Relaxed structures from a DFT study of these cases:
- an O vacancy with added N near the interface of amorphous HfO2 on amorphous InGaZn4O7
- an O vacancy near the interface of amorphous HfO2 on amorphous InGaZn4O7

They can include metastable forms and reference structures, such as a clean host or a free molecule. Learned potentials proposed many of the starting structures, and made any amorphous part.

A periodic cell (Ga11Hf40In11NO156Zn44, charge +4, net moment 1 μB), relaxed in r2SCAN:
263
Lattice="11 0 0 0 11 0 0 0 26.5684" pbc="T T T"
O 4.438 8.604 0.075
O 2.969 6.487 0.622
O 10.939 7.161 0.607
In 1.504 2.616 0.782
O 6.777 8.994 0.924
O 9.709 9.539 0.925
Zn 0.121 10.866 1.021
Zn 7.308 7.13 1.134
O 1.889 10.023 1.178
O 6.147 5.571 1.297
Zn 2.867 8.401 1.361
O 5.194 0.003 1.504
Zn 5.859 1.837 1.479
O 1.35 4.538 1.479
In 7.968 10.546 1.618
Zn 3.314 0.095 2.029
O 10.832 1.643 1.957
Zn 4.379 5.967 1.959
Zn 10.112 7.952 2.229
O 7.75 1.489 2.28
O 2.605 1.88 2.404
Zn 5.52 9.178 2.501
O 5.314 3.308 2.579
Ga 9.263 2.397 2.731
O 8.846 4.157 2.652
Zn 6.876 4.381 2.693
O 8.365 7.274 2.81
O 4.224 7.817 2.796
Zn 1.419 5.181 3.262
Zn 0.941 1.834 3.634
O 3.398 5.448 3.631
O 7.011 9.98 3.594
In 3.667 3.217 3.748
O 0.037 6.474 3.677
O 3.932 10.547 3.895
O 10.211 9.154 3.951
In 8.971 5.707 4.126
Zn 5.707 0.218 4.38
O 1.655 3.494 4.444
O 9.885 1.863 4.471
Ga 3.634 7.122 4.486
O 2.136 8.319 4.521
Zn 8.13 8.674 4.469
O 7.02 4.861 4.63
Zn 10.039 10.938 4.69
Ga 0.355 7.913 4.786
O 1.22 0.294 4.984
O 4.962 2.029 5.018
Ga 2.675 10.025 5.063
Zn 6.291 3.338 5.454
O 8.159 7.185 5.699
O 4.956 7.359 5.734
Zn 0.903 4.626 5.926
O 9.915 4.91 5.872
Zn 9.433 3.016 6.062
Zn 6.435 6.111 6.088
O 8.778 10.401 6.088
O 2.176 6.003 6.371
O 5.901 10.804 6.398
Ga 1.108 1.336 6.528
O 10.979 7.878 6.576
Zn 4.611 1.292 6.765
O 7.654 2.392 6.758
Zn 5.264 8.954 6.778
O 3.229 9.509 6.782
Ga 7.568 0.478 6.947
O 0.318 2.919 6.918
O 5.268 4.462 6.884
O 2.768 1.138 7.32
In 9.342 6.506 7.327
Zn 10.047 9.489 7.27
Zn 3.625 5.273 7.385
O 0.087 0.17 7.578
Zn 1.812 7.526 7.587
O 7.503 5.518 8.049
Ga 2.503 10.425 8.27
In 6.511 3.625 8.421
O 5.116 2.002 8.548
O 6.221 8.318 8.478
Zn 0.508 3.812 8.69
O 10.609 5.53 8.713
O 9.289 8.355 8.721
O 7.544 0.246 8.772
O 3.425 6.855 8.839
O 1.425 9.012 8.828
O 2.469 4.078 8.901
Zn 3.216 2.323 9.124
Ga 10.979 0.883 9.265
Zn 4.471 8.346 9.498
O 4.01 10.245 9.537
O 1.807 0.83 9.646
Zn 5.617 0.505 9.657
O 10.435 2.533 9.75
In 6.605 6.463 9.688
In 7.648 9.345 9.8
O 5.257 4.849 10.107
In 10.837 8.849 10.218
O 9.933 10.818 10.301
O 7.266 3.029 10.444
In 3.182 5.451 10.367
Zn 8.191 1.283 10.461
Ga 10.208 5.807 10.45
O 8.352 6.038 10.893
O 5.812 8.055 11.015
O 3.953 1.912 11.121
O 0.44 7.019 11.078
O 6.759 10.924 11.146
In 2.862 10.957 11.183
Zn 5.485 3.265 11.356
O 8.88 8.8 11.484
Zn 8.371 4.155 11.609
Zn 10.694 2.499 11.703
O 10.385 4.434 11.689
O 1.294 9.65 11.768
O 2.227 4.534 12.061
O 3.62 6.792 12.097
Zn 1.925 7.844 12.151
Zn 9.403 10.505 12.249
Zn 2.622 2.668 12.292
O 9.068 1.454 12.372
Zn 8.421 7.272 12.526
Ga 5.147 7.644 12.704
O 1.009 1.636 12.845
Zn 6.6 10.857 13.035
Zn 0.527 5.356 13.059
N 3.67 10.257 13.081
O 5.163 3.98 13.192
Zn 3.532 5.125 13.408
O 6.693 6.915 13.419
O 8.283 4.031 13.555
Zn 0.936 10.722 13.558
O 4.676 10.9 13.69
O 1.451 7.048 13.847
O 6.678 1.662 13.942
O 9.676 6.535 13.851
O 10.223 9.853 13.92
Ga 8.448 2.232 13.998
Zn 6.606 4.991 13.969
O 2.796 9.83 13.973
O 3.057 2.536 14.244
O 7.318 9.577 14.287
Zn 10.781 8.014 14.4
O 4.601 7.992 14.545
O 0.053 4.069 14.575
Hf 4.979 2.372 14.797
Hf 1.158 2.401 14.969
O 3.087 5.468 15.227
O 9.646 1.535 15.266
Hf 9.409 5.104 15.303
O 1.24 0.453 15.436
Hf 2.697 7.438 15.486
Hf 6.745 7.809 15.46
Hf 8.886 10.292 15.477
O 7.413 5.828 15.582
Zn 4.42 10.118 15.558
O 5.142 3.886 16.05
O 0.833 8.124 16.129
O 8.611 8.309 16.128
O 4.828 0.979 16.245
O 8.242 3.664 16.199
O 7.64 0.545 16.483
O 1.898 3.174 16.694
O 3.139 9.173 16.749
O 5.873 9.306 16.763
O 10.292 9.975 16.852
O 9.946 6.005 16.989
O 5.748 6.786 17.019
Hf 3.36 4.633 17.079
Hf 1.362 10.285 17.085
Hf 8.802 2.075 17.344
Hf 6.709 4.798 17.386
O 3.116 6.66 17.463
Hf 10.284 7.93 17.558
Hf 5.99 0.285 17.75
Hf 4.654 8.072 18.049
O 10.293 3.538 18.089
O 2.02 0.767 18.161
O 10.313 1.042 18.329
O 7.298 2.994 18.369
O 4.872 4.495 18.465
Hf 0.95 2.379 18.568
O 7.798 5.893 18.715
O 0.679 9.161 18.727
O 7.667 0.496 18.946
O 8.92 8.67 18.935
O 4.851 10.008 18.906
O 2.322 4.073 19.067
O 5.203 1.614 19.22
Hf 9.618 5.127 19.225
O 0.236 6.588 19.187
Hf 9.417 10.645 19.64
O 5.64 7.523 19.755
Hf 4.246 3.372 20.093
Hf 7.716 7.726 20.287
Hf 7.269 2.106 20.4
O 8.706 3.679 20.428
Hf 1.673 5.606 20.376
O 0.663 2.094 20.529
Hf 4.434 0.086 20.552
O 2.744 7.451 20.596
Hf 1.244 8.895 20.591
O 2.499 10.419 20.688
O 9.042 1.18 20.883
O 10.911 4.684 20.878
O 8.979 6.431 20.983
O 3.386 1.796 21.111
O 5.931 3.547 21.093
O 10.919 10.402 21.061
O 8.365 9.572 21.236
O 3.435 4.833 21.324
O 6.225 0.586 21.415
Hf 10.044 2.792 21.661
Hf 4.724 7.435 21.668
O 4.787 9.501 21.818
Hf 1.64 0.877 21.918
O 0.037 7.908 22.044
O 6.757 8.013 22.136
O 1.391 5.834 22.459
O 7.828 2.587 22.649
O 5.739 5.926 22.566
Hf 10.105 5.976 22.635
Hf 6.664 10.064 22.679
O 1.579 3.034 22.831
Hf 10.004 9.891 22.921
O 10.843 1.126 23
Hf 6.527 4.133 23.024
O 1.506 9.669 23.024
O 10.251 3.989 23.317
Hf 2.822 4.44 23.285
O 3.617 7.448 23.364
O 8.229 5.509 23.486
Hf 1.573 7.643 23.537
O 8.347 10.893 23.546
O 4.624 3.465 23.614
O 8.951 8.219 23.735
O 2.529 0.869 23.767
Hf 7.127 7.141 24.112
O 5.766 0.629 24.204
Hf 0.452 2.469 24.548
O 6.141 8.951 24.467
O 10.952 6.731 24.566
Hf 7.752 1.492 24.66
O 2.439 5.744 24.821
Hf 4.133 1.841 24.856
O 10.767 9.759 24.85
O 7.19 3.572 25
Zn 9.117 4.134 25.036
Hf 1.885 10.418 25.091
O 9.527 2.095 25.181
O 5.632 6.089 25.185
O 2.135 8.396 25.331
O 2.411 3.036 25.358
Hf 3.953 7.144 25.447
Hf 9.851 8.156 25.722
O 3.717 0.045 25.814
O 10.996 4.117 25.821
O 8.17 7.09 25.923
O 0.886 0.979 26.033
Hf 5.608 10.182 26.076
O 7.333 0.364 26.289
Zn 5.918 4.399 26.293
O 5.091 2.618 26.4
Hf 1.094 5.719 26.431

A periodic cell (Ga11Hf40In11NO156Zn44, charge +2, net moment 1 μB), relaxed in r2SCAN:
263
Lattice="11 0 0 0 11 0 0 0 26.5684" pbc="T T T"
O 4.407 8.577 0.056
O 2.938 6.423 0.611
O 10.921 7.118 0.571
In 1.483 2.545 0.838
O 6.739 8.992 0.941
O 9.701 9.513 0.898
Zn 7.311 7.14 1.123
Zn 0.124 10.812 1.081
O 6.165 5.568 1.31
O 1.885 9.987 1.28
Zn 5.875 1.799 1.43
O 1.209 4.492 1.445
Zn 2.866 8.363 1.37
O 5.15 10.982 1.511
In 7.959 10.532 1.594
O 10.85 1.59 2.022
Zn 4.408 6.02 1.955
Zn 3.305 0.061 2.118
Zn 10.148 7.93 2.197
O 7.786 1.462 2.306
O 2.618 1.862 2.456
Zn 5.496 9.173 2.534
O 5.396 3.249 2.59
O 8.891 4.146 2.665
Zn 6.918 4.378 2.689
Ga 9.286 2.381 2.766
O 8.399 7.271 2.792
O 4.185 7.818 2.833
Zn 1.448 5.194 3.183
O 3.429 5.428 3.577
O 7.018 9.978 3.598
Zn 0.969 1.851 3.706
In 3.721 3.223 3.728
O 0.099 6.538 3.652
O 10.228 9.206 3.93
O 3.976 10.592 3.988
In 9.04 5.717 4.115
Zn 5.768 0.251 4.416
O 1.701 3.537 4.411
Zn 8.168 8.678 4.42
O 9.931 1.903 4.513
O 7.086 4.893 4.617
Ga 3.574 7.058 4.579
O 2.17 8.398 4.566
Zn 10.081 10.973 4.721
Ga 0.389 7.988 4.769
O 5.011 2.077 5.047
O 1.267 0.329 5.082
Ga 2.73 10.066 5.167
Zn 6.352 3.38 5.466
O 8.264 7.217 5.67
O 5.02 7.407 5.682
Zn 1.038 4.7 5.877
O 10.041 4.975 5.863
Zn 6.511 6.175 6.048
Zn 9.542 3.081 6.101
O 8.862 10.464 6.144
O 2.362 6.12 6.173
O 5.976 10.865 6.434
Ga 1.183 1.37 6.63
O 0.092 7.973 6.584
Zn 4.666 1.341 6.791
O 7.745 2.453 6.771
Zn 5.308 8.981 6.781
O 0.45 3.009 6.912
O 5.358 4.528 6.875
O 3.259 9.541 6.904
Ga 7.648 0.54 6.991
In 9.472 6.584 7.309
Zn 10.157 9.59 7.331
O 2.847 1.174 7.423
Zn 3.724 5.38 7.372
Zn 1.987 7.719 7.506
O 0.134 0.284 7.701
O 7.651 5.542 7.964
In 6.595 3.689 8.414
O 6.255 8.389 8.407
O 5.213 2.066 8.547
Ga 2.631 10.499 8.497
Zn 0.614 3.922 8.682
O 10.73 5.647 8.734
O 3.494 6.941 8.674
O 9.345 8.424 8.722
O 7.65 0.329 8.827
O 2.572 4.211 8.873
O 1.486 9.094 8.906
Zn 3.291 2.432 9.151
Ga 0.175 0.971 9.411
Zn 5.695 0.555 9.634
In 6.778 6.542 9.552
Zn 4.527 8.37 9.578
O 4.131 10.3 9.726
O 1.988 0.861 9.819
O 10.609 2.646 9.766
In 7.706 9.417 9.829
O 5.356 5.023 10.044
In 10.879 8.921 10.237
In 3.277 5.633 10.326
O 7.332 3.182 10.45
O 10.123 10.884 10.393
Ga 10.324 5.937 10.476
Zn 8.135 1.391 10.561
O 8.464 6.139 10.865
O 6.252 8.129 10.883
O 3.973 2.272 11.066
O 0.518 7.177 11.143
O 6.763 0.015 11.191
Zn 5.539 3.481 11.345
In 3.197 0.233 11.524
O 3.773 7.399 11.49
O 8.972 8.892 11.493
Zn 8.449 4.307 11.64
Zn 10.721 2.627 11.718
O 10.496 4.577 11.727
O 2.422 4.89 12.127
O 1.718 9.896 12.114
Zn 2.579 2.957 12.209
Zn 2.079 7.998 12.228
O 9.095 1.597 12.339
Zn 9.478 10.637 12.255
Ga 5.328 7.836 12.418
Zn 8.395 7.386 12.537
O 1.081 1.873 12.831
Zn 0.554 5.52 13.122
Zn 6.324 10.949 13.081
O 5.204 4.058 13.202
O 4.353 0.505 13.295
O 6.627 6.965 13.414
O 8.296 4.136 13.566
Zn 3.539 4.999 13.746
O 1.48 7.138 13.836
Zn 1.109 10.624 13.824
O 6.695 1.732 13.931
O 9.582 6.627 13.918
O 10.233 9.908 13.866
Ga 8.423 2.331 13.98
Zn 6.596 5.054 14.021
N 4.611 8.761 13.961
O 3.021 2.934 14.227
O 7.25 9.627 14.214
Zn 10.781 8.082 14.336
O 10.982 4.228 14.629
Hf 4.921 2.303 14.676
O 4.315 7.631 14.67
Hf 1.136 2.579 14.892
Zn 3.972 10.382 14.945
O 9.49 1.499 15.237
O 2.224 9.495 15.156
Hf 9.338 5.196 15.391
Hf 8.805 10.341 15.365
O 1.137 0.717 15.471
O 2.994 5.546 15.457
Hf 6.599 7.851 15.505
O 7.339 5.896 15.641
Hf 2.369 7.451 15.799
O 5.144 3.777 16.04
O 4.714 0.839 16.087
O 8.179 3.677 16.177
O 0.47 7.559 16.188
O 8.4 8.383 16.192
O 7.547 0.475 16.488
O 10.353 9.838 16.519
O 1.832 3.197 16.688
O 5.639 9.222 16.733
O 5.503 6.689 17.006
Hf 1.336 10.309 16.998
Hf 3.391 4.482 17.143
O 9.7 5.978 17.221
Hf 8.733 2.054 17.333
Hf 6.66 4.784 17.436
O 2.785 8.78 17.435
Hf 5.886 0.172 17.65
Hf 10.038 8.013 17.555
O 10.219 3.461 18.005
O 2.889 6.248 18.037
O 2.031 0.768 18.062
O 10.267 0.952 18.203
Hf 4.543 8.016 18.159
O 7.348 3.058 18.447
Hf 0.929 2.349 18.497
O 4.943 4.361 18.51
O 0.253 9.422 18.688
O 7.645 0.55 18.932
O 7.676 5.91 18.856
O 8.661 8.751 18.924
O 2.459 3.792 19.029
O 4.976 9.892 18.967
O 5.072 1.519 19.119
Hf 9.609 5.09 19.217
O 0.283 6.897 19.293
Hf 9.422 10.662 19.623
O 5.616 7.428 19.806
Hf 1.863 5.663 19.965
Hf 4.242 3.221 20.077
O 0.226 4.454 20.344
Hf 7.666 7.628 20.266
Hf 1.107 8.758 20.371
O 0.799 1.884 20.452
Hf 7.339 2.105 20.453
O 8.785 3.713 20.503
Hf 4.41 10.995 20.529
O 2.789 7.522 20.552
O 2.464 10.283 20.55
O 9.146 1.244 20.862
O 9.1 6.435 20.945
O 5.92 3.51 21.084
O 10.954 10.358 21.067
O 3.427 1.664 21.235
O 3.438 4.887 21.178
O 6.236 0.525 21.34
O 8.406 9.585 21.304
Hf 10.324 2.851 21.527
Hf 4.686 7.427 21.657
Hf 1.659 0.676 21.896
O 4.747 9.483 21.87
O 6.746 8.001 22.122
O 0.019 8.063 22.083
O 1.289 5.933 22.277
O 5.696 5.922 22.578
O 7.622 2.481 22.685
Hf 10.008 6.168 22.734
Hf 6.645 10.054 22.654
O 1.484 3.121 22.795
Hf 9.937 9.903 22.84
O 10.848 1.111 22.929
Hf 6.422 4.096 23.031
O 10.199 4.139 23.082
Hf 2.715 4.57 23.07
O 1.712 9.734 23.074
O 3.586 7.381 23.361
O 8.139 5.482 23.508
Hf 1.575 7.7 23.473
O 4.488 3.504 23.594
O 8.293 10.818 23.618
O 8.974 8.05 23.662
O 2.337 1.006 23.859
Hf 7.056 7.12 24.106
O 5.705 0.631 24.208
Hf 0.495 2.375 24.531
O 6.133 8.952 24.466
Hf 7.691 1.495 24.621
O 10.99 6.744 24.571
Zn 9.105 4.091 24.844
O 2.402 5.689 24.759
O 10.758 9.69 24.756
Hf 4.053 1.894 24.856
O 9.515 2.09 25.035
O 7.138 3.55 25.001
Hf 1.86 10.399 25.1
O 5.597 6.079 25.21
O 2.11 8.366 25.328
Hf 3.891 7.098 25.447
O 2.353 2.972 25.526
O 10.953 4.108 25.664
Hf 9.852 8.132 25.692
O 3.68 0.036 25.782
O 8.138 7.131 25.909
O 0.799 0.902 26.071
Hf 5.561 10.182 26.058
O 7.257 0.406 26.317
Zn 5.902 4.393 26.304
O 5.041 2.628 26.403
Hf 1.053 5.649 26.357

A periodic cell (Ga11Hf40In11NO156Zn44, charge +4, net moment 1 μB), relaxed in HSE06:
263
Lattice="11 0 0 0 11 0 0 0 26.5684" pbc="T T T"
O 4.437 8.62 0.042
O 2.967 6.502 0.595
O 10.942 7.176 0.604
In 1.49 2.643 0.771
O 6.771 9.003 0.916
O 9.703 9.553 0.94
Zn 0.11 10.892 1.011
Zn 7.306 7.135 1.128
O 1.887 10.051 1.132
O 6.134 5.58 1.297
Zn 2.861 8.423 1.307
O 5.185 0.014 1.483
Zn 5.864 1.845 1.46
O 1.361 4.558 1.456
In 7.956 10.55 1.603
Zn 4.365 5.997 1.944
Zn 3.305 0.126 2.012
O 10.834 1.668 1.952
Zn 10.115 7.954 2.237
O 7.764 1.483 2.258
O 2.596 1.91 2.382
Zn 5.51 9.211 2.484
O 5.316 3.296 2.586
Ga 9.259 2.401 2.724
O 8.835 4.157 2.664
Zn 6.86 4.396 2.699
O 8.371 7.262 2.81
O 4.205 7.852 2.767
Zn 1.429 5.196 3.243
Zn 0.939 1.854 3.632
O 3.405 5.476 3.629
O 7.008 9.985 3.587
In 3.666 3.226 3.731
O 0.038 6.475 3.692
O 3.918 10.561 3.88
O 10.215 9.152 3.967
In 8.968 5.7 4.13
Zn 5.692 0.219 4.392
O 1.666 3.515 4.424
Zn 8.128 8.651 4.433
O 9.882 1.868 4.458
Ga 3.651 7.163 4.451
O 7.014 4.863 4.63
O 2.136 8.326 4.557
Zn 10.033 10.943 4.701
Ga 0.355 7.908 4.802
O 1.229 0.318 4.99
O 4.938 2.055 5.027
Ga 2.675 10.043 5.062
Zn 6.275 3.353 5.482
O 8.155 7.18 5.7
O 4.96 7.397 5.703
Zn 0.887 4.611 5.918
O 9.899 4.909 5.87
Zn 9.429 3.011 6.056
Zn 6.418 6.127 6.061
O 8.796 10.442 6.119
O 2.14 5.967 6.436
O 5.912 10.825 6.397
Ga 1.115 1.336 6.545
O 10.955 7.865 6.582
Zn 4.602 1.299 6.771
O 7.649 2.404 6.771
Zn 5.261 8.971 6.791
O 3.257 9.577 6.774
O 0.31 2.91 6.919
O 5.282 4.496 6.911
Ga 7.568 0.497 6.962
O 2.766 1.16 7.346
In 9.329 6.495 7.326
Zn 10.041 9.485 7.28
Zn 3.611 5.258 7.421
O 0.131 0.148 7.598
Zn 1.754 7.462 7.645
O 7.519 5.515 8.093
Ga 2.491 10.421 8.271
In 6.512 3.639 8.436
O 6.221 8.321 8.504
O 5.132 2.013 8.553
Zn 0.51 3.818 8.694
O 10.604 5.539 8.718
O 9.29 8.356 8.734
O 7.544 0.241 8.781
O 1.427 8.998 8.831
O 2.474 4.07 8.937
O 3.417 6.843 8.881
Zn 3.223 2.313 9.137
Ga 10.994 0.873 9.277
Zn 4.471 8.336 9.522
O 4.006 10.237 9.54
Zn 5.617 0.494 9.647
O 1.815 0.81 9.661
In 6.61 6.465 9.705
O 10.46 2.521 9.754
In 7.66 9.347 9.798
O 5.267 4.855 10.123
In 10.841 8.854 10.22
O 9.947 10.809 10.305
In 3.203 5.436 10.391
Zn 8.174 1.282 10.476
O 7.265 3.034 10.451
Ga 10.197 5.817 10.451
O 8.348 6.042 10.905
O 5.806 8.028 11.033
O 3.949 1.906 11.128
O 0.413 7.034 11.083
O 6.759 10.914 11.147
In 2.872 10.938 11.177
Zn 5.482 3.26 11.364
O 8.869 8.803 11.48
Zn 8.375 4.162 11.616
Zn 10.689 2.502 11.707
O 10.383 4.439 11.681
O 1.306 9.649 11.769
O 2.232 4.532 12.07
O 3.617 6.784 12.113
Zn 1.913 7.833 12.156
Zn 2.626 2.664 12.301
Zn 9.406 10.496 12.25
O 9.064 1.452 12.375
Zn 8.42 7.276 12.532
Ga 5.145 7.623 12.717
O 1.007 1.656 12.864
Zn 6.59 10.868 13.04
Zn 0.514 5.355 13.068
N 3.649 10.338 13.096
O 5.17 3.98 13.206
Zn 3.527 5.113 13.426
O 6.692 6.922 13.442
O 8.285 4.031 13.566
Zn 0.931 10.742 13.563
O 4.669 10.937 13.689
O 9.676 6.537 13.863
O 1.45 7.058 13.859
O 10.223 9.864 13.93
O 6.678 1.67 13.952
Ga 8.443 2.233 13.994
Zn 6.614 4.995 13.987
O 2.802 9.888 13.976
O 3.063 2.555 14.256
O 7.327 9.596 14.3
Zn 10.778 8.019 14.413
O 4.595 8.013 14.542
O 0.049 4.074 14.592
Hf 4.983 2.377 14.809
Hf 1.172 2.418 14.976
O 3.086 5.477 15.241
O 9.609 1.536 15.276
Hf 9.405 5.112 15.319
O 1.222 0.48 15.451
Hf 2.695 7.441 15.496
Hf 6.756 7.823 15.471
Zn 4.434 10.114 15.55
Hf 8.891 10.308 15.494
O 7.417 5.84 15.599
O 5.141 3.892 16.064
O 0.837 8.132 16.136
O 8.62 8.323 16.134
O 4.832 0.981 16.25
O 8.233 3.684 16.218
O 7.639 0.543 16.514
O 1.898 3.184 16.707
O 3.144 9.176 16.742
O 5.876 9.313 16.771
O 10.3 9.98 16.866
O 9.949 6.019 16.997
O 5.751 6.799 17.021
Hf 3.359 4.641 17.09
Hf 1.363 10.287 17.083
Hf 8.791 2.091 17.35
Hf 6.703 4.809 17.396
O 3.124 6.67 17.467
Hf 10.292 7.939 17.571
Hf 5.982 0.295 17.76
Hf 4.658 8.085 18.046
O 10.288 3.547 18.087
O 1.996 0.771 18.164
O 10.288 1.057 18.341
O 7.285 2.999 18.374
O 4.865 4.504 18.474
Hf 0.937 2.384 18.569
O 7.798 5.904 18.724
O 0.708 9.149 18.722
O 8.931 8.68 18.947
O 4.841 10.018 18.907
O 7.648 0.505 18.969
O 2.321 4.078 19.07
O 5.189 1.62 19.229
Hf 9.616 5.134 19.231
O 0.235 6.585 19.194
Hf 9.397 10.662 19.652
O 5.642 7.54 19.758
Hf 4.236 3.376 20.098
Hf 7.72 7.73 20.286
Hf 7.262 2.117 20.41
O 8.708 3.679 20.425
Hf 1.67 5.609 20.386
O 0.654 2.096 20.528
Hf 4.43 0.094 20.557
O 2.734 7.451 20.615
Hf 1.241 8.905 20.594
O 2.499 10.422 20.71
O 9.033 1.19 20.897
O 10.906 4.688 20.88
O 8.982 6.436 20.982
O 3.381 1.798 21.114
O 5.923 3.558 21.093
O 10.909 10.4 21.058
O 8.355 9.581 21.238
O 3.412 4.819 21.333
O 6.215 0.597 21.42
Hf 10.042 2.797 21.659
Hf 4.728 7.454 21.669
O 4.8 9.51 21.815
Hf 1.634 0.889 21.923
O 0.041 7.906 22.042
O 6.763 8.016 22.132
O 1.381 5.831 22.465
O 7.812 2.6 22.647
O 5.729 5.941 22.566
Hf 10.106 5.98 22.628
Hf 6.675 10.069 22.667
O 1.553 3.027 22.819
Hf 10.013 9.904 22.932
O 10.835 1.128 22.999
Hf 6.516 4.15 23.019
O 1.473 9.679 23.034
O 10.242 3.997 23.312
Hf 2.8 4.426 23.293
O 3.615 7.48 23.359
O 8.227 5.526 23.479
Hf 1.572 7.646 23.532
O 8.347 10.904 23.544
O 4.614 3.477 23.608
O 8.957 8.242 23.744
O 2.518 0.873 23.772
Hf 7.137 7.157 24.113
O 5.767 0.647 24.207
Hf 0.439 2.477 24.542
O 6.153 8.967 24.453
Hf 7.745 1.504 24.647
O 10.952 6.746 24.565
Hf 4.128 1.851 24.849
O 2.439 5.767 24.802
O 10.762 9.782 24.87
O 7.181 3.584 24.988
Zn 9.11 4.142 25.028
Hf 1.881 10.428 25.104
O 9.517 2.115 25.175
O 5.637 6.111 25.179
O 2.408 3.064 25.325
O 2.128 8.404 25.323
Hf 3.955 7.157 25.424
Hf 9.855 8.172 25.725
O 3.721 0.058 25.798
O 0.001 4.128 25.814
O 8.179 7.103 25.922
O 0.891 1.014 26.032
Hf 5.611 10.197 26.061
O 7.331 0.376 26.279
Zn 5.91 4.414 26.282
O 5.078 2.634 26.39
Hf 1.093 5.737 26.41
